Relaxed structures from a DFT study of these cases:
- (cyclopentadienyl)tris(dimethylamido)hafnium adsorbed on a full inhibitor layer of hexanethiol (bound by HexSH → C6H13S* + ½ H2; 6.1 per nm²) on bare W(110)
- the reaction HfCp(NMe2)3 → Hf(C5H5)(NMe2)2* + NMe2* (HfCp(NMe2)3 = (cyclopentadienyl)tris(dimethylamido)hafnium) at a full inhibitor layer of hexanethiol (bound by HexSH → C6H13S* + ½ H2; 6.1 per nm²) on bare W(110)
- the reaction HfCp(NMe2)3 → C11H22HfN3* + H* (by C-H scission; HfCp(NMe2)3 = (cyclopentadienyl)tris(dimethylamido)hafnium) at a full inhibitor layer of hexanethiol (bound by HexSH → C6H13S* + ½ H2; 6.1 per nm²) on bare W(110)
- the reaction [C6H13S]* + HfCp(NMe2)3 → NMe2* + [C6H13S]Hf(C5H5)(NMe2)2 (HfCp(NMe2)3 = (cyclopentadienyl)tris(dimethylamido)hafnium) at a full inhibitor layer of hexanethiol (bound by HexSH → C6H13S* + ½ H2; 6.1 per nm²) on bare W(110)
- (cyclopentadienyl)tris(dimethylamido)hafnium adsorbed on a full inhibitor layer of hexanethiol (bound by HexSH → C6H13S* + ½ H2; 6.1 per nm²), less one molecule per cell, on bare W(110)
- the reaction HfCp(NMe2)3 → C11H22HfN3* + H* (by C-H scission; HfCp(NMe2)3 = (cyclopentadienyl)tris(dimethylamido)hafnium) at a full inhibitor layer of hexanethiol (bound by HexSH → C6H13S* + ½ H2; 6.1 per nm²), less one molecule per cell, on bare W(110)
- the reaction [C6H13S]* + HfCp(NMe2)3 → NMe2* + [C6H13S]Hf(C5H5)(NMe2)2 (HfCp(NMe2)3 = (cyclopentadienyl)tris(dimethylamido)hafnium) at a full inhibitor layer of hexanethiol (bound by HexSH → C6H13S* + ½ H2; 6.1 per nm²), less one molecule per cell, on bare W(110)
- the reaction HfCp(NMe2)3 → Hf(C5H5)(NMe2)2* + NMe2* (HfCp(NMe2)3 = (cyclopentadienyl)tris(dimethylamido)hafnium) at a full inhibitor layer of hexanethiol (bound by HexSH → C6H13S* + ½ H2; 6.1 per nm²), less one molecule per cell, on bare W(110)

They can include metastable forms and reference structures, such as a clean host or a free molecule. Learned potentials proposed many of the starting structures, and made any amorphous part.

A slab (C59H127HfN3S8W84), relaxed in r2SCAN+rVV10 with the first 42 atoms held:
282
Lattice="12.9382 0 0 -5.9863 11.47 0 0 0 35" pbc="T T F"
W 3.862 0.273 6
W 11.586 0.819 6
W 6.373 1.365 6
W 1.159 1.912 6
W 8.883 2.458 6
W 3.669 3.004 6
W -1.545 3.55 6
W 6.179 4.096 6
W 0.965 4.643 6
W 8.69 5.189 6
W 3.476 5.735 6
W -1.738 6.281 6
W 5.986 6.827 6
W 0.772 7.374 6
W 8.497 7.92 6
W 3.283 8.466 6
W -1.931 9.012 6
W 5.793 9.558 6
W 0.579 10.104 6
W -4.635 10.651 6
W 3.09 11.197 6
W 0 0 8.235
W 7.724 0.546 8.235
W 2.51 1.092 8.235
W 10.235 1.639 8.235
W 5.021 2.185 8.235
W -0.193 2.731 8.235
W 7.531 3.277 8.235
W 2.317 3.823 8.235
W 10.042 4.37 8.235
W 4.828 4.916 8.235
W -0.386 5.462 8.235
W 7.338 6.008 8.235
W 2.124 6.554 8.235
W -3.09 7.101 8.235
W 4.635 7.647 8.235
W -0.579 8.193 8.235
W 7.145 8.739 8.235
W 1.931 9.285 8.235
W -3.283 9.832 8.235
W 4.441 10.378 8.235
W -0.772 10.924 8.235
W 3.854 0.279 10.461
W 11.59 0.826 10.455
W 6.382 1.367 10.457
W 1.16 1.924 10.496
W 8.887 2.459 10.467
W 3.675 2.993 10.459
W -1.534 3.557 10.496
W 6.177 4.1 10.455
W 0.973 4.655 10.482
W 8.699 5.184 10.46
W 3.48 5.726 10.486
W -1.751 6.281 10.459
W 5.987 6.821 10.464
W 0.763 7.373 10.486
W 8.494 7.929 10.458
W 3.287 8.473 10.482
W -1.927 9.011 10.455
W 5.789 9.55 10.484
W 0.573 10.103 10.464
W -4.635 10.655 10.467
W 3.084 11.189 10.484
W 7.71 0.553 12.615
W 2.499 1.09 12.648
W 5.031 2.196 12.645
W -0.231 2.668 12.617
W 10.045 4.358 12.646
W 4.838 4.915 12.62
W 7.356 6.017 12.642
W 2.158 6.61 12.6
W -3.085 7.114 12.645
W -0.586 8.201 12.618
W 7.157 8.73 12.617
W -3.273 9.839 12.65
W 4.469 10.424 12.619
W -0.773 10.943 12.643
W 0.018 0.011 12.69
W 10.235 1.66 12.69
W 7.534 3.289 12.65
W 2.338 3.816 12.77
W -0.402 5.477 12.772
W 4.662 7.656 12.767
W 1.925 9.313 12.768
S 1.367 5.303 14.417
S 8.474 2.001 14.496
S 3.482 2.379 14.526
S -2.203 5.824 14.528
S 5.813 6.136 14.543
S 3.689 9.139 14.494
S 0.047 9.625 14.543
S -4.847 10.084 14.495
H 6.565 1.207 15.726
H 8.282 8.036 15.742
H 3.443 0.327 15.795
H 10.245 0.29 15.78
H 6.051 4.077 15.779
H 8.935 4.822 15.786
H -1.888 8.864 15.77
H 5.738 10.867 15.773
H 7.935 0.099 15.926
H 6.666 8.738 15.947
C 7.635 1.149 15.952
H 1.931 1.241 15.998
C 3.022 1.315 16.003
H 10.442 3.895 15.965
H 4.428 4.758 15.995
C 10.007 4.898 15.991
C 5.495 4.994 15.999
H -0.532 7.74 15.972
C -0.819 8.795 15.989
C 7.736 8.959 15.964
C 1.393 5.328 16.264
C 4.02 9.69 16.255
C 4.799 10.979 16.324
H 3.146 6.552 16.463
H 1.648 7.451 16.465
H 1.869 4.389 16.551
H 0.344 5.295 16.563
H 4.549 8.85 16.714
H 3.031 9.765 16.714
C 2.115 6.531 16.834
H -0.169 1.128 17.064
H 11.288 2.034 17.116
H 4.65 2.035 17.204
H 7.663 2.868 17.235
H 7.01 5.886 17.228
H -3.039 6.65 17.23
H -3.684 9.801 17.224
H -0.721 10.537 17.236
C 8.014 1.829 17.251
C 3.56 1.935 17.275
H 9.105 1.883 17.327
C -2.624 5.635 17.278
C 5.933 5.682 17.275
H 5.448 6.664 17.337
C -0.413 9.484 17.275
H 0.682 9.499 17.343
C -4.765 9.622 17.254
H -5.23 10.612 17.327
H 3.177 2.958 17.372
H -1.538 5.765 17.374
C 11.872 1.291 17.676
C 5.097 11.459 17.741
H 1.005 2.967 18.146
H 10.152 0.135 18.303
H -0.461 3.923 18.31
H 5.666 10.7 18.291
H 7.75 0.054 18.448
C 2.102 6.506 18.363
H 3.679 0.166 18.505
H 2.11 0.938 18.52
C 3.186 1.147 18.527
H 6.365 1.124 18.457
C 7.462 1.114 18.482
H 6.121 3.921 18.513
H 10.126 3.87 18.501
H 4.532 4.647 18.538
C 5.602 4.888 18.534
H 8.694 4.873 18.479
C 9.79 4.914 18.515
H -0.709 7.752 18.517
H 8.341 7.845 18.471
H 6.745 8.561 18.472
H -2.074 8.845 18.5
C -0.977 8.816 18.524
C 7.815 8.808 18.494
H 3.868 7.705 18.612
H 2.381 8.623 18.611
H 2.555 5.571 18.719
H 1.064 6.488 18.722
C 0.151 3.161 18.799
C -0.649 1.885 19.012
C 2.833 7.692 18.975
H -0.053 1.155 19.573
H 11.403 2.088 19.627
H 0.533 3.582 19.728
C 7.954 1.727 19.788
H 9.049 1.658 19.826
C 3.55 1.879 19.813
H 4.621 2.117 19.811
H 3.03 2.846 19.835
H 7.725 2.8 19.798
C -2.702 5.57 19.816
C 5.953 5.634 19.814
H 7.026 5.867 19.823
H -3.013 6.623 19.822
H 5.443 6.605 19.819
H 0.626 9.436 19.816
C -4.803 9.54 19.792
C -0.471 9.454 19.812
H -3.747 9.839 19.794
H -5.375 10.476 19.825
H -0.747 10.516 19.828
H -1.604 5.584 19.857
C 2.838 7.702 20.495
H 4.621 8.917 20.72
H 3.124 9.84 20.721
H 3.29 6.774 20.866
H 1.805 7.698 20.861
H 3.711 0.119 21.034
C 7.364 1.069 21.028
H 6.273 1.17 21.004
H 10.022 3.821 21.036
H 8.601 4.828 20.995
H -0.716 7.708 21.041
H 8.425 7.802 21.02
H 6.787 8.403 21.018
C 7.834 8.725 21.042
H 1.574 11.462 20.993
H 2.13 0.853 21.052
C 3.201 1.089 21.067
H 6.091 3.898 21.077
H 4.511 4.643 21.061
C 5.584 4.871 21.08
C 9.695 4.868 21.054
H -2.084 8.794 21.073
C -0.988 8.771 21.071
C 3.581 8.905 21.059
H 1.802 4.518 21.43
H 0.552 5.76 21.52
H 0.106 4.061 21.7
C 0.868 4.796 21.951
H 3.586 8.911 22.152
C 7.911 1.644 22.327
C -4.834 9.485 22.333
H 8.993 1.499 22.393
C 3.561 1.809 22.36
H 4.632 2.028 22.405
H 7.718 2.719 22.397
H 11.27 2.805 22.42
C -2.826 5.529 22.359
C 5.926 5.629 22.355
H 6.996 5.847 22.41
H -3.189 6.56 22.41
H 5.396 6.585 22.395
H 0.636 9.339 22.394
C -0.455 9.399 22.352
H -3.787 9.797 22.397
H 7.488 10.387 22.394
H -0.724 10.458 22.414
H 3.029 2.76 22.451
H -1.738 5.564 22.463
H 0.802 1.759 22.56
H 3.309 1.202 23.234
H 7.46 1.165 23.199
H 9.721 4.995 23.229
H 5.653 5.059 23.247
H 3.027 5.644 23.179
H -0.853 8.9 23.239
H 7.884 8.874 23.212
C -1.214 2.358 23.292
H 1.769 6.88 23.322
C 0.085 1.802 23.366
N 1.06 4.884 23.377
C 2.074 5.883 23.677
C 11.12 2.236 24.563
H -0.45 6.821 24.619
C 0.287 1.342 24.687
H 10.131 2.576 24.827
H 2.256 5.944 24.751
Hf 0.139 3.855 24.893
H -2.196 6.871 24.908
H 1.182 0.871 25.068
H 2.9 2.864 25.068
C -1.228 6.582 25.346
C 12.047 1.612 25.428
N -1.198 5.173 25.686
C 2.858 3.276 26.08
H 3.692 3.989 26.173
H 9.691 5.045 26.212
H -1.073 7.212 26.235
N 1.585 3.92 26.327
H 11.895 1.384 26.473
C -2.245 4.856 26.632
H 3.053 2.453 26.787
H 10.738 3.809 26.938
H -2.159 5.468 27.542
C 1.545 4.521 27.642
H 0.589 5.018 27.803
H 2.344 5.269 27.764
H 1.685 3.773 28.438

A slab (C59H127HfN3S8W84), relaxed in r2SCAN+rVV10 with the first 42 atoms held:
282
Lattice="12.9382 0 0 -5.9863 11.47 0 0 0 35" pbc="T T F"
W 3.862 0.273 6
W 11.586 0.819 6
W 6.373 1.365 6
W 1.159 1.912 6
W 8.883 2.458 6
W 3.669 3.004 6
W -1.545 3.55 6
W 6.179 4.096 6
W 0.965 4.643 6
W 8.69 5.189 6
W 3.476 5.735 6
W -1.738 6.281 6
W 5.986 6.827 6
W 0.772 7.374 6
W 8.497 7.92 6
W 3.283 8.466 6
W -1.931 9.012 6
W 5.793 9.558 6
W 0.579 10.104 6
W -4.635 10.651 6
W 3.09 11.197 6
W 0 0 8.235
W 7.724 0.546 8.235
W 2.51 1.092 8.235
W 10.235 1.639 8.235
W 5.021 2.185 8.235
W -0.193 2.731 8.235
W 7.531 3.277 8.235
W 2.317 3.823 8.235
W 10.042 4.37 8.235
W 4.828 4.916 8.235
W -0.386 5.462 8.235
W 7.338 6.008 8.235
W 2.124 6.554 8.235
W -3.09 7.101 8.235
W 4.635 7.647 8.235
W -0.579 8.193 8.235
W 7.145 8.739 8.235
W 1.931 9.285 8.235
W -3.283 9.832 8.235
W 4.441 10.378 8.235
W -0.772 10.924 8.235
W 3.853 0.279 10.461
W 11.59 0.826 10.454
W 6.382 1.366 10.459
W 1.16 1.924 10.496
W 8.887 2.46 10.466
W 3.675 2.993 10.459
W -1.535 3.557 10.496
W 6.176 4.099 10.455
W 0.974 4.656 10.482
W 8.699 5.184 10.46
W 3.48 5.725 10.487
W -1.751 6.281 10.459
W 5.988 6.82 10.463
W 0.762 7.372 10.486
W 8.493 7.928 10.459
W 3.287 8.472 10.484
W -1.927 9.01 10.455
W 5.79 9.549 10.485
W 0.572 10.102 10.463
W -4.635 10.655 10.466
W 3.082 11.189 10.485
W 7.711 0.554 12.618
W 5.032 2.195 12.645
W -0.233 2.666 12.614
W 7.532 3.289 12.648
W 10.044 4.356 12.648
W 4.838 4.916 12.623
W 7.357 6.015 12.643
W 2.158 6.611 12.595
W -3.086 7.115 12.645
W -0.584 8.201 12.621
W 7.158 8.732 12.62
W -3.273 9.838 12.648
W 4.47 10.425 12.618
W -0.775 10.943 12.643
W 0.017 0.01 12.688
W 2.497 1.089 12.651
W 10.235 1.659 12.688
W 2.34 3.815 12.772
W -0.405 5.479 12.771
W 4.663 7.653 12.763
W 1.923 9.314 12.763
S 1.366 5.307 14.408
S 8.483 2.015 14.495
S 3.483 2.387 14.527
S -2.2 5.828 14.529
S 5.819 6.139 14.546
S 3.687 9.133 14.489
S 0.044 9.634 14.548
S -4.839 10.095 14.496
H 6.568 1.219 15.715
H 8.298 8.047 15.742
H 3.425 0.34 15.806
H 10.244 0.277 15.777
H 6.073 4.082 15.785
H 8.942 4.804 15.778
H -1.903 8.88 15.763
H 5.736 10.854 15.773
H 7.933 0.104 15.912
C 7.637 1.156 15.943
H 6.678 8.738 15.945
H 1.919 1.266 15.998
C 3.01 1.332 16.007
H 10.461 3.898 15.965
H 4.444 4.75 15.999
C 10.012 4.895 15.988
C 5.509 4.995 16.002
H -0.552 7.75 15.972
C -0.834 8.806 15.987
C 7.746 8.966 15.962
C 1.384 5.336 16.252
C 4.017 9.678 16.253
C 4.796 10.966 16.322
H 1.85 4.393 16.545
H 0.333 5.315 16.546
H 3.144 6.55 16.453
H 1.651 7.457 16.457
H 4.545 8.836 16.71
H 3.027 9.753 16.712
C 2.113 6.534 16.824
H -0.169 1.114 17.064
H 11.284 2.013 17.085
C 8.014 1.826 17.247
H 4.638 2.048 17.215
H 7.67 2.868 17.236
H 7.016 5.898 17.237
H -3.064 6.645 17.227
H -3.681 9.816 17.228
H -0.751 10.541 17.248
H 9.105 1.874 17.329
C 3.547 1.952 17.282
C -2.637 5.635 17.277
C 5.94 5.686 17.28
H 5.447 6.665 17.341
C -0.435 9.491 17.278
H 0.661 9.514 17.347
C -4.762 9.63 17.255
H -5.232 10.617 17.329
H 3.167 2.976 17.378
H -1.554 5.779 17.381
C 11.865 1.283 17.664
C 5.093 11.45 17.739
H 0.993 2.976 18.132
H -0.492 3.913 18.206
H 10.148 0.128 18.299
H 5.663 10.693 18.292
H 7.732 0.047 18.432
H 6.355 1.126 18.443
C 2.096 6.501 18.352
H 3.658 0.182 18.511
H 2.09 0.957 18.523
C 7.452 1.108 18.471
C 3.167 1.164 18.532
H 6.137 3.926 18.518
H 10.11 3.862 18.488
H 4.542 4.64 18.537
C 5.61 4.888 18.538
H 8.681 4.87 18.478
C 9.777 4.907 18.511
H -0.712 7.747 18.506
H 8.352 7.852 18.47
H 6.752 8.56 18.469
H -2.089 8.823 18.499
C -0.992 8.807 18.522
C 7.82 8.813 18.494
H 3.857 7.706 18.628
H 2.365 8.617 18.629
C 0.116 3.186 18.749
H 2.552 5.565 18.704
H 1.058 6.475 18.708
C -0.673 1.908 18.991
C 2.819 7.683 18.983
H -0.076 1.197 19.577
H 11.371 2.119 19.592
H 0.462 3.657 19.667
H 9.038 1.629 19.827
C 7.943 1.708 19.783
C 3.53 1.894 19.82
H 4.602 2.131 19.817
H 7.724 2.783 19.799
H 3.011 2.861 19.844
C -2.706 5.554 19.813
H -1.608 5.559 19.85
C 5.951 5.636 19.821
H 7.021 5.879 19.833
H -3.009 6.608 19.824
H 5.431 6.602 19.825
C -0.494 9.438 19.816
H 0.604 9.436 19.818
C -4.802 9.543 19.794
H -3.748 9.846 19.798
H -5.378 10.477 19.829
H -0.783 10.496 19.844
C 2.81 7.669 20.503
H 4.59 8.879 20.773
H 3.093 9.803 20.769
H 3.259 6.736 20.862
H 1.773 7.656 20.858
H 3.682 0.127 21.031
C 7.342 1.048 21.016
H 6.252 1.161 20.99
H 10.009 3.804 21.035
H 8.596 4.824 21
H -0.711 7.677 21.026
H 8.43 7.8 21.014
H 6.79 8.397 21.015
C 7.836 8.722 21.04
H 1.54 11.439 20.974
H 2.109 0.88 21.067
C 3.183 1.102 21.074
H 6.103 3.9 21.082
H 4.514 4.626 21.059
C 5.585 4.866 21.083
C 9.691 4.854 21.052
H -2.094 8.742 21.073
C -0.998 8.735 21.069
C 3.545 8.862 21.097
H 1.828 4.459 21.458
H 0.502 5.621 21.476
H 0.159 3.9 21.686
C 0.863 4.689 21.943
H 3.534 8.849 22.189
C 7.894 1.606 22.32
H 11.364 2.661 22.31
C -4.833 9.476 22.335
H 8.973 1.446 22.385
C 3.565 1.81 22.367
H 4.637 2.024 22.398
H 7.715 2.683 22.398
C -2.816 5.512 22.355
C 5.911 5.626 22.362
H 6.978 5.857 22.423
H -3.165 6.548 22.404
H 5.37 6.576 22.401
H 0.622 9.32 22.389
C -0.471 9.356 22.355
H -3.789 9.797 22.396
H -0.763 10.408 22.434
H 7.481 10.372 22.404
H 3.038 2.763 22.474
H -1.727 5.533 22.453
H 0.867 1.627 22.751
H 7.436 1.127 23.189
H 3.325 1.199 23.241
C 11.73 2.267 23.246
H 9.729 4.985 23.228
H 2.95 5.629 23.204
H -0.851 8.835 23.237
H 7.894 8.859 23.211
H 5.641 5.051 23.251
H 1.658 6.833 23.295
N 1.001 4.818 23.372
C 0.075 1.716 23.478
C 1.979 5.85 23.676
C 11.005 2.217 24.457
H 9.997 2.574 24.602
C 0.143 1.327 24.835
H 2.135 5.937 24.752
H -0.328 6.751 24.836
Hf 0.02 3.828 24.886
H -2.087 6.938 24.862
H 2.808 2.968 25.075
H 0.993 0.877 25.327
C 11.838 1.64 25.442
C -1.226 6.535 25.419
N -1.368 5.11 25.656
H 9.463 5.155 25.869
C 2.734 3.342 26.102
H 3.548 4.071 26.24
N 1.44 3.946 26.341
C 10.369 4.848 26.416
H -1.158 7.094 26.365
H 11.583 1.474 26.479
H 10.276 3.789 26.66
H 2.934 2.499 26.782
H -2.567 5.406 27.364
C 1.343 4.476 27.682
H 0.369 4.944 27.834
H 2.12 5.233 27.868
H 1.471 3.693 28.445
